Relaxed crystal structures

MnCl2·2H2O (C2/m), relaxed in r2SCAN+rVV10:
{"group": "C2/m", "cell": {"a": 7.217, "b": 8.629, "c": 3.645, "beta": 97.37}, "sites": [["Mn", "2a", 0, 0, 0], ["O", "4g", 0, 0.2452, 0], ["H", "8j", 0.0827, 0.3124, 0.1615], ["Cl", "4i", 0.2475, 0, 0.5495]]}

MnI2·2H2O (C2/m), relaxed in r2SCAN+rVV10:
{"group": "C2/m", "cell": {"a": 8.257, "b": 9.151, "c": 4.147, "beta": 98.45}, "sites": [["Mn", "2a", 0, 0, 0], ["O", "4g", 0, 0.2295, 0], ["H", "8j", 0.0746, 0.2926, 0.1412], ["I", "4i", 0.2514, 0, 0.5601]]}

MnI2·2H2O (Imm2), relaxed in r2SCAN+rVV10:
{"group": "Imm2", "cell": {"a": 5.512, "b": 8.732, "c": 6.502}, "sites": [["Mn", "2a", 0, 0, 0.5], ["I", "2a", 0, 0, 0.9244], ["I", "2b", 0.5, 0, 0.407], ["O", "4d", 0, 0.2327, 0.4235], ["H", "8e", 0.1425, 0.2982, 0.4346]]}

MnBr2·2H2O (Immm), relaxed in r2SCAN+rVV10:
{"group": "Immm", "cell": {"a": 5.201, "b": 5.622, "c": 8.542}, "sites": [["Mn", "2a", 0, 0, 0], ["O", "4i", 0, 0, 0.2436], ["H", "8m", 0.151, 0, 0.3109], ["Br", "2b", 0, 0.5, 0.5], ["Br", "2d", 0.5, 0, 0.5]]}

MnI2·2H2O (Immm), relaxed in r2SCAN+rVV10:
{"group": "Immm", "cell": {"a": 5.637, "b": 6.064, "c": 8.763}, "sites": [["Mn", "2a", 0, 0, 0], ["O", "4i", 0, 0, 0.237], ["H", "8m", 0.1396, 0, 0.3024], ["I", "2b", 0, 0.5, 0.5], ["I", "2d", 0.5, 0, 0.5]]}

MnI2·2H2O (Cm), relaxed in r2SCAN+rVV10:
{"group": "Cm", "cell": {"a": 12.191, "b": 4.85, "c": 5.61, "beta": 102.19}, "sites": [["Mn", "2a", 0.5, 0, 0.5], ["I", "2a", 0.714, 0, 0.8249], ["I", "2a", 0.0302, 0, 0.2848], ["O", "2a", 0.3287, 0, 0.2884], ["O", "2a", 0.4199, 0, 0.798], ["H", "4b", 0.292, 0.1595, 0.201], ["H", "4b", 0.3701, 0.1582, 0.8001]]}

MnI2·2H2O (Pmm2), relaxed in r2SCAN+rVV10:
{"group": "Pmm2", "cell": {"a": 4.427, "b": 8.246, "c": 4.114}, "sites": [["Mn", "1a", 0, 0, 0.5], ["I", "1c", 0.5, 0, 0.9918], ["I", "1d", 0.5, 0.5, 0.1615], ["O", "2g", 0, 0.2432, 0.5121], ["H", "4i", 0.1757, 0.3092, 0.4428]]}

MnI2·2H2O (I-4m2), relaxed in r2SCAN+rVV10:
{"group": "I-4m2", "cell": {"a": 5.816, "c": 8.806}, "sites": [["Mn", "2a", 0, 0, 0], ["O", "4e", 0, 0, 0.2364], ["H", "8i", 0.1354, 0, 0.3017], ["I", "4f", 0, 0.5, 0.5156]]}

MnN2O2Cl4 (C2/m), relaxed in r2SCAN+rVV10:
{"group": "C2/m", "cell": {"a": 13.692, "b": 3.652, "c": 7.483, "beta": 67.61}, "sites": [["Mn", "2a", 0, 0, 0], ["Cl", "4i", 0.1935, 0, 0.8235], ["Cl", "4i", 0.5173, 0, 0.2162], ["N", "4i", 0.1701, 0, 0.2907], ["O", "4i", 0.1354, 0, 0.4502]]}

MnF2·2H2O (Imm2), relaxed in r2SCAN+rVV10:
{"group": "Imm2", "cell": {"a": 4.049, "b": 8.115, "c": 4.539}, "sites": [["Mn", "2a", 0, 0, 0.5], ["F", "2a", 0, 0, 0.9896], ["F", "2b", 0.5, 0, 0.4674], ["O", "4d", 0, 0.2621, 0.4755], ["H", "8e", 0.1914, 0.3333, 0.4993]]}

MnI2·2H2O (Pmmm), relaxed in r2SCAN+rVV10:
{"group": "Pmmm", "cell": {"a": 5.421, "b": 8.336, "c": 4.445}, "sites": [["Mn", "1a", 0, 0, 0], ["I", "1b", 0.5, 0, 0], ["I", "1f", 0.5, 0.5, 0], ["O", "2m", 0, 0.2414, 0], ["H", "4y", 0.1478, 0.3106, 0]]}
